Relaxed structures: P31c Si3N4(10-10) on Fm-3m Rb2O(110)

3 cells of Si3N4(10-10) on 4 of Rb2O(110), with [1-213] along [1-10]; the film is strained by +0.0% and −2.5% in the plane and +0.8% along its normal. The learned potential PET-MAD placed the film on the substrate, for up to three pairs of terminations. DFT then relaxed up to 6 Å on each side of the interface, with the rest of the substrate held and the rest of the film rigid, and the same atoms of each slab alone.

The interface (144 N, 32 O, 64 Rb and 108 Si atoms), relaxed in r2SCAN+rVV10:
348
Lattice="9.4834 0 0 0 13.4116 0 0 0 51.84" pbc="T T F"
Rb 0.004 1.752 6.717
Rb 4.746 1.752 6.717
Rb 4.738 4.96 6.717
Rb 9.48 4.96 6.717
Rb 0.004 8.457 6.717
Rb 4.746 8.457 6.717
Rb 4.738 11.666 6.717
Rb 9.48 11.666 6.717
O 2.362 3.351 7.081
O 7.104 3.351 7.081
O 2.362 10.057 7.081
O 7.104 10.057 7.081
O 4.736 0 9.029
O 9.478 0 9.029
O 4.736 6.706 9.029
O 9.478 6.706 9.029
Rb 2.371 1.66 9.217
Rb 7.113 1.66 9.217
Rb 2.368 5.045 9.213
Rb 7.11 5.045 9.213
Rb 2.371 8.366 9.217
Rb 7.113 8.366 9.217
Rb 2.368 11.751 9.213
Rb 7.11 11.751 9.213
Rb 0 1.676 11.591
Rb 4.742 1.676 11.591
O 2.371 3.353 11.591
O 7.113 3.353 11.591
Rb 0 5.029 11.591
Rb 4.742 5.029 11.591
Rb 0 8.382 11.591
Rb 4.742 8.382 11.591
O 2.371 10.059 11.591
O 7.113 10.059 11.591
Rb 0 11.735 11.591
Rb 4.742 11.735 11.591
O 0 0 13.962
O 4.742 0 13.962
Rb 2.371 1.676 13.962
Rb 7.113 1.676 13.962
Rb 2.371 5.029 13.962
Rb 7.113 5.029 13.962
O 0 6.706 13.962
O 4.742 6.706 13.962
Rb 2.371 8.382 13.962
Rb 7.113 8.382 13.962
Rb 2.371 11.735 13.962
Rb 7.113 11.735 13.962
Rb 0 1.676 16.333
Rb 4.742 1.676 16.333
O 2.371 3.353 16.333
O 7.113 3.353 16.333
Rb 0 5.029 16.333
Rb 4.742 5.029 16.333
Rb 0 8.382 16.333
Rb 4.742 8.382 16.333
O 2.371 10.059 16.333
O 7.113 10.059 16.333
Rb 0 11.735 16.333
Rb 4.742 11.735 16.333
O 0 0 18.704
O 4.742 0 18.704
Rb 2.371 1.676 18.704
Rb 7.113 1.676 18.704
Rb 2.371 5.029 18.704
Rb 7.113 5.029 18.704
O 0 6.706 18.704
O 4.742 6.706 18.704
Rb 2.371 8.382 18.704
Rb 7.113 8.382 18.704
Rb 2.371 11.735 18.704
Rb 7.113 11.735 18.704
Rb 4.881 1.542 20.888
O 7.164 3.292 20.895
O 2.555 3.351 20.945
O 2.433 10.073 20.917
Rb 0.154 8.584 21.04
O 6.809 9.759 21.02
Rb 4.659 11.588 20.969
Rb 9.423 5.072 21.074
Rb 4.437 8.256 21.325
Rb 4.86 4.9 21.406
Rb 0.222 1.82 21.472
Rb 8.307 11.502 22.049
O 0.072 6.901 22.946
O 4.488 13.247 22.972
Rb 7.146 7.761 23.487
Rb 3.715 2.388 23.601
Rb 1.99 12.5 23.551
Rb 1.642 5.14 24.093
O 4.535 6.06 24.088
O 1.117 1.668 24.153
Rb 6.685 0.495 24.358
Rb 4.601 10.775 24.381
Rb 7.388 4.092 25.228
Rb 1.023 8.427 25.191
Si 7.784 10.7 25.642
Si 1.343 1.798 25.72
Si 4.617 6.256 25.668
N 2.653 2.902 26.223
N 5.862 7.373 26.222
N 9.022 11.851 26.216
N 5.371 1.949 26.305
N 2.232 10.876 26.285
N 8.515 6.357 26.357
N 3.419 7.287 26.528
N 6.58 11.768 26.546
N 1.503 0.333 26.58
N 0.215 2.858 26.59
N 4.686 4.791 26.572
N 7.878 9.243 26.59
Si 4.269 3.083 26.75
Si 1.145 12.032 26.733
Si 7.461 7.54 26.781
N 7.727 0.928 26.971
N 1.421 5.401 26.966
N 4.583 9.871 26.974
Si 1.542 3.764 27.241
Si 4.715 8.231 27.204
Si 7.886 12.693 27.218
Si 6.272 1.681 27.717
Si 8.729 2.068 27.746
Si 9.462 6.139 27.734
Si 2.436 6.545 27.716
Si 3.133 10.637 27.709
Si 5.588 11.029 27.723
Si 1.599 0.448 28.315
Si 4.759 4.92 28.313
Si 7.923 9.393 28.329
N 7.378 2.922 28.387
N 1.08 7.393 28.373
N 4.236 11.853 28.398
N 4.505 3.24 28.532
N 1.365 12.173 28.526
N 7.675 7.717 28.562
N 3.066 0.998 28.912
N 0.285 1.359 28.92
N 1.858 3.53 28.919
N 6.23 5.47 28.905
N 3.45 5.835 28.912
N 5.013 7.999 28.897
N 9.398 9.94 28.909
N 6.612 10.312 28.912
N 8.188 12.471 28.906
N 5.844 0.569 29.022
N 9.013 5.033 29.033
N 2.687 9.513 29.01
Si 3.212 2.619 29.447
Si 7.444 4.335 29.363
Si 6.365 7.095 29.447
Si 1.129 8.805 29.358
Si 0.062 11.563 29.44
Si 4.282 13.272 29.358
Si 0.795 4.329 29.986
Si 3.953 8.808 29.965
Si 7.115 13.273 29.971
Si 0.043 1.524 30.594
Si 3.205 5.999 30.588
Si 6.364 10.468 30.588
N 7.973 0.921 31.011
N 0.082 3.167 31.025
N 1.654 5.394 31.013
N 3.239 7.644 31.011
N 4.813 9.861 31.01
N 6.403 12.112 31.017
N 7.108 4.227 31.075
N 0.787 8.696 31.073
N 3.947 13.168 31.076
N 3.255 2.504 31.167
N 6.408 6.975 31.167
N 0.097 11.445 31.164
N 1.185 0.581 31.484
N 4.346 5.052 31.484
N 7.507 9.522 31.484
Si 2.845 0.919 31.765
Si 6.007 5.39 31.765
Si 9.168 9.86 31.765
Si 8.38 3.712 32.132
Si 2.058 8.182 32.132
Si 5.219 12.653 32.132
Si 3.64 3.71 32.324
Si 6.801 8.18 32.324
Si 0.479 12.651 32.324
Si 7.588 0.919 32.694
Si 1.265 5.39 32.694
Si 4.426 9.86 32.694
N 5.926 0.584 32.973
N 9.087 5.054 32.973
N 2.765 9.525 32.973
N 7.952 2.509 33.284
N 1.63 6.979 33.284
N 4.791 11.45 33.284
N 2.35 4.218 33.352
N 5.511 8.688 33.352
N 8.672 13.159 33.352
N 3.259 0.912 33.45
N 4.814 3.168 33.478
N 6.42 5.383 33.45
N 7.975 7.638 33.478
N 0.098 9.854 33.45
N 1.653 12.109 33.478
Si 4.806 1.517 33.901
Si 7.968 5.987 33.901
Si 1.645 10.458 33.901
Si 5.552 4.346 34.491
Si 8.713 8.816 34.491
Si 2.391 13.287 34.491
Si 7.955 2.651 35.01
Si 2.702 4.366 35.038
Si 1.632 7.122 35.01
Si 5.863 8.837 35.038
Si 4.793 11.592 35.01
Si 9.024 13.307 35.038
N 1.077 0.654 35.298
N 4.238 5.125 35.298
N 7.399 9.595 35.298
N 7.832 1.03 35.577
N 5.049 1.352 35.608
N 9.414 3.265 35.641
N 6.631 3.585 35.61
N 1.51 5.5 35.577
N 8.21 5.822 35.608
N 3.092 7.735 35.641
N 0.309 8.056 35.61
N 4.671 9.971 35.577
N 1.888 10.293 35.608
N 6.253 12.206 35.641
N 3.47 12.526 35.61
N 2.659 2.891 35.92
N 5.82 7.361 35.92
N 8.981 11.832 35.92
Si 6.372 0.417 36.206
Si 1.123 2.131 36.178
Si 0.05 4.887 36.206
Si 4.284 6.601 36.178
Si 3.211 9.358 36.206
Si 7.445 11.072 36.178
Si 3.971 2.111 36.727
Si 7.132 6.581 36.727
Si 0.81 11.052 36.727
Si 6.388 3.751 37.316
Si 0.066 8.222 37.316
Si 3.227 12.692 37.316
N 3.232 0.932 37.739
N 6.393 5.403 37.739
N 0.071 9.873 37.739
N 4.84 3.147 37.769
N 8.002 7.618 37.769
N 1.679 12.088 37.769
N 6.368 0.272 37.932
N 0.768 1.984 37.863
N 0.046 4.742 37.932
N 3.929 6.455 37.863
N 3.207 9.213 37.932
N 7.09 10.925 37.863
N 7.507 2.816 38.243
N 1.185 7.287 38.243
N 4.346 11.758 38.243
Si 9.168 3.155 38.525
Si 2.845 7.625 38.525
Si 6.007 12.096 38.525
Si 2.058 1.476 38.892
Si 5.219 5.947 38.892
Si 8.38 10.418 38.892
Si 6.801 1.475 39.084
Si 0.479 5.945 39.084
Si 3.64 10.416 39.084
Si 4.426 3.154 39.454
Si 7.588 7.625 39.454
Si 1.265 12.095 39.454
N 2.765 2.819 39.733
N 5.926 7.289 39.733
N 9.087 11.76 39.733
N 1.63 0.273 40.044
N 4.791 4.744 40.044
N 7.952 9.214 40.044
N 5.511 1.982 40.112
N 8.672 6.453 40.112
N 2.35 10.923 40.112
N 7.989 0.93 40.183
N 0.071 3.158 40.201
N 1.666 5.401 40.183
N 3.232 7.629 40.201
N 4.827 9.871 40.183
N 6.393 12.1 40.201
Si 1.62 3.764 40.618
Si 4.781 8.234 40.618
Si 7.942 12.705 40.618
Si 8.69 2.095 41.225
Si 2.368 6.566 41.225
Si 5.529 11.036 41.225
Si 1.6 0.382 41.759
Si 5.858 2.091 41.839
Si 4.761 4.852 41.759
Si 9.02 6.562 41.839
Si 7.922 9.323 41.759
Si 2.697 11.032 41.839
N 7.425 2.796 42.159
N 1.103 7.267 42.159
N 4.264 11.738 42.159
N 0.268 1.309 42.309
N 4.622 3.223 42.282
N 1.857 3.61 42.301
N 3.429 5.779 42.309
N 7.783 7.694 42.282
N 5.018 8.081 42.301
N 6.59 10.25 42.309
N 1.461 12.164 42.282
N 8.179 12.551 42.301
N 2.901 0.991 42.653
N 6.062 5.461 42.653
N 9.223 9.931 42.653
N 5.782 0.675 42.793
Si 3.15 2.636 42.816
N 8.943 5.146 42.793
Si 6.311 7.106 42.816
N 2.621 9.616 42.793
Si 9.472 11.577 42.816
Si 7.874 3.868 43.506
Si 0.806 4.351 43.468
Si 1.552 8.339 43.506
Si 3.967 8.821 43.468
Si 4.713 12.809 43.506
Si 7.128 13.292 43.468
Si 9.472 1.613 43.986
Si 3.15 6.083 43.986
Si 6.311 10.554 43.986
N 9.342 3.21 44.265
N 3.02 7.681 44.265
N 6.181 12.151 44.265
Si 2.769 0.749 44.466
Si 5.93 5.219 44.466
Si 9.091 9.69 44.466
N 8.187 0.594 44.615
N 3.134 2.481 44.625
N 1.865 5.064 44.615
N 6.295 6.952 44.625
N 5.026 9.535 44.615
N 9.457 11.422 44.625
N 6.865 3.971 44.81
N 0.543 8.441 44.81
N 3.704 12.912 44.81
N 1.135 0.704 44.971
N 4.297 5.175 44.971
N 7.458 9.645 44.971
Si 3.094 4.028 45.139
Si 6.255 8.498 45.139
Si 9.416 12.969 45.139

The strained slab of P31c Si3N4(10-10) alone (144 N and 108 Si atoms), relaxed in r2SCAN+rVV10:
252
Lattice="9.4834 0 0 0 13.4116 0 0 0 33.6" pbc="T T F"
Si 1.538 1.769 7.263
Si 4.699 6.239 7.263
Si 7.861 10.71 7.263
N 2.736 2.91 7.42
N 5.897 7.381 7.42
N 9.059 11.851 7.42
N 5.312 1.724 7.564
N 8.473 6.195 7.564
N 2.151 10.665 7.564
N 1.575 0.225 7.76
N 0.309 2.804 7.79
N 4.736 4.695 7.76
N 3.47 7.274 7.79
N 7.897 9.166 7.76
N 6.631 11.745 7.79
Si 4.372 2.971 7.924
Si 7.533 7.441 7.925
Si 1.211 11.912 7.924
N 7.78 0.953 8.13
N 1.458 5.423 8.13
N 4.619 9.894 8.13
Si 1.592 3.825 8.408
Si 4.753 8.295 8.408
Si 7.914 12.765 8.408
Si 6.307 1.611 8.882
Si 8.728 2.092 8.931
Si 9.468 6.082 8.882
Si 2.406 6.562 8.931
Si 3.145 10.553 8.882
Si 5.567 11.033 8.932
Si 1.583 0.388 9.572
N 7.374 2.883 9.602
Si 4.744 4.859 9.572
N 1.052 7.354 9.602
Si 7.906 9.329 9.572
N 4.213 11.824 9.602
N 4.494 3.205 9.731
N 7.655 7.675 9.731
N 1.333 12.146 9.731
N 3.054 0.966 10.114
N 0.287 1.351 10.108
N 1.864 3.521 10.09
N 6.215 5.437 10.114
N 3.448 5.822 10.108
N 5.026 7.991 10.09
N 9.376 9.908 10.114
N 6.609 10.292 10.108
N 8.187 12.462 10.09
N 5.86 0.525 10.215
N 9.021 4.995 10.215
N 2.699 9.466 10.216
Si 7.451 4.306 10.546
Si 1.129 8.776 10.546
Si 4.29 13.247 10.546
Si 3.199 2.593 10.638
Si 6.36 7.063 10.638
Si 0.037 11.534 10.638
Si 0.795 4.306 11.172
Si 3.957 8.777 11.172
Si 7.118 13.248 11.172
Si 0.043 1.504 11.789
Si 3.204 5.974 11.789
Si 6.365 10.445 11.789
N 7.979 0.896 12.208
N 0.092 3.143 12.221
N 1.656 5.366 12.208
N 3.253 7.614 12.221
N 4.817 9.837 12.208
N 6.414 12.084 12.221
N 7.116 4.207 12.268
N 0.793 8.678 12.268
N 3.954 13.149 12.268
N 3.248 2.482 12.359
N 6.409 6.952 12.359
N 0.087 11.423 12.359
N 1.188 0.555 12.678
N 4.349 5.026 12.678
N 7.51 9.496 12.678
Si 2.848 0.894 12.959
Si 6.01 5.364 12.959
Si 9.171 9.835 12.959
Si 8.383 3.686 13.326
Si 2.061 8.157 13.326
Si 5.222 12.627 13.326
Si 3.643 3.684 13.518
Si 6.804 8.155 13.518
Si 0.481 12.625 13.518
Si 7.59 0.893 13.889
Si 1.268 5.364 13.889
Si 4.429 9.835 13.889
N 5.929 0.558 14.167
N 9.09 5.029 14.167
N 2.768 9.499 14.167
N 7.955 2.483 14.478
N 2.353 4.192 14.546
N 1.633 6.953 14.478
N 5.514 8.662 14.546
N 4.794 11.424 14.478
N 8.675 13.133 14.546
N 3.262 0.887 14.645
N 6.423 5.357 14.645
N 0.101 9.828 14.645
N 4.817 3.142 14.673
N 7.978 7.613 14.673
N 1.656 12.083 14.673
Si 4.809 1.491 15.095
Si 7.971 5.962 15.095
Si 1.648 10.432 15.095
Si 5.555 4.32 15.685
Si 8.716 8.79 15.685
Si 2.394 13.261 15.685
Si 7.957 2.626 16.204
Si 2.705 4.34 16.232
Si 1.635 7.096 16.204
Si 5.866 8.811 16.232
Si 4.796 11.566 16.204
Si 9.027 13.282 16.232
N 1.08 0.629 16.492
N 4.241 5.099 16.492
N 7.402 9.57 16.492
N 7.835 1.004 16.771
N 5.052 1.326 16.802
N 9.417 3.239 16.835
N 6.634 3.559 16.804
N 1.513 5.475 16.771
N 8.213 5.796 16.802
N 3.095 7.71 16.835
N 0.312 8.03 16.804
N 4.674 9.945 16.771
N 1.891 10.267 16.802
N 6.256 12.18 16.835
N 3.473 12.501 16.804
N 2.661 2.865 17.114
N 5.822 7.336 17.114
N 8.984 11.806 17.114
Si 6.375 0.391 17.4
Si 1.125 2.105 17.372
Si 0.053 4.862 17.4
Si 4.287 6.575 17.372
Si 3.214 9.332 17.4
Si 7.448 11.046 17.372
Si 3.974 2.085 17.921
Si 7.135 6.556 17.921
Si 0.813 11.026 17.921
Si 6.391 3.725 18.51
Si 0.069 8.196 18.51
Si 3.23 12.666 18.51
N 3.235 0.907 18.933
N 6.396 5.377 18.933
N 0.074 9.848 18.933
N 4.843 3.122 18.963
N 8.005 7.592 18.963
N 1.682 12.062 18.963
N 6.371 0.246 19.127
N 0.771 1.958 19.057
N 0.049 4.717 19.127
N 3.932 6.429 19.057
N 3.21 9.187 19.127
N 7.093 10.899 19.057
N 7.51 2.791 19.438
N 1.188 7.261 19.438
N 4.349 11.732 19.438
Si 9.171 3.129 19.719
Si 2.848 7.599 19.719
Si 6.01 12.07 19.719
Si 2.061 1.451 20.086
Si 5.222 5.921 20.086
Si 8.383 10.392 20.086
Si 6.804 1.449 20.278
Si 0.481 5.919 20.278
Si 3.643 10.39 20.278
Si 4.429 3.129 20.648
Si 7.59 7.599 20.648
Si 1.268 12.07 20.648
N 2.768 2.793 20.927
N 5.929 7.264 20.927
N 9.09 11.734 20.927
N 1.633 0.248 21.238
N 4.794 4.718 21.238
N 7.955 9.189 21.238
N 5.514 1.957 21.306
N 8.675 6.427 21.306
N 2.353 10.898 21.306
N 7.992 0.905 21.377
N 0.074 3.133 21.395
N 1.669 5.375 21.377
N 3.235 7.603 21.395
N 4.83 9.846 21.377
N 6.396 12.074 21.395
Si 1.623 3.738 21.813
Si 4.784 8.209 21.813
Si 7.945 12.679 21.813
Si 8.693 2.069 22.42
Si 2.371 6.54 22.42
Si 5.532 11.01 22.42
Si 1.603 0.356 22.953
Si 5.861 2.066 23.033
Si 4.764 4.826 22.953
Si 9.022 6.536 23.033
Si 7.925 9.297 22.953
Si 2.7 11.007 23.033
N 7.428 2.771 23.353
N 1.105 7.241 23.353
N 4.267 11.712 23.353
N 0.271 1.283 23.503
N 4.625 3.197 23.476
N 1.86 3.584 23.495
N 3.432 5.753 23.503
N 7.786 7.668 23.476
N 5.021 8.055 23.495
N 6.593 10.224 23.503
N 1.464 12.139 23.476
N 8.182 12.525 23.495
N 2.904 0.965 23.847
N 6.065 5.435 23.847
N 9.226 9.906 23.847
N 5.785 0.649 23.987
Si 3.153 2.61 24.01
N 8.946 5.12 23.987
Si 6.314 7.081 24.01
N 2.624 9.59 23.987
Si 9.475 11.551 24.01
Si 7.877 3.842 24.7
Si 0.809 4.325 24.662
Si 1.554 8.313 24.7
Si 3.97 8.795 24.662
Si 4.716 12.783 24.7
Si 7.131 13.266 24.662
Si 9.475 1.587 25.18
Si 3.153 6.057 25.18
Si 6.314 10.528 25.18
N 9.345 3.185 25.459
N 3.023 7.655 25.459
N 6.184 12.126 25.459
Si 2.772 0.723 25.66
Si 5.933 5.193 25.66
Si 9.094 9.664 25.66
N 8.19 0.568 25.809
N 3.137 2.455 25.819
N 1.868 5.039 25.809
N 6.298 6.926 25.819
N 5.029 9.509 25.809
N 9.459 11.396 25.819
N 6.868 3.945 26.004
N 0.546 8.415 26.004
N 3.707 12.886 26.004
N 1.138 0.678 26.165
N 4.3 5.149 26.165
N 7.461 9.62 26.165
Si 3.097 4.002 26.333
Si 6.258 8.473 26.333
Si 9.419 12.943 26.333
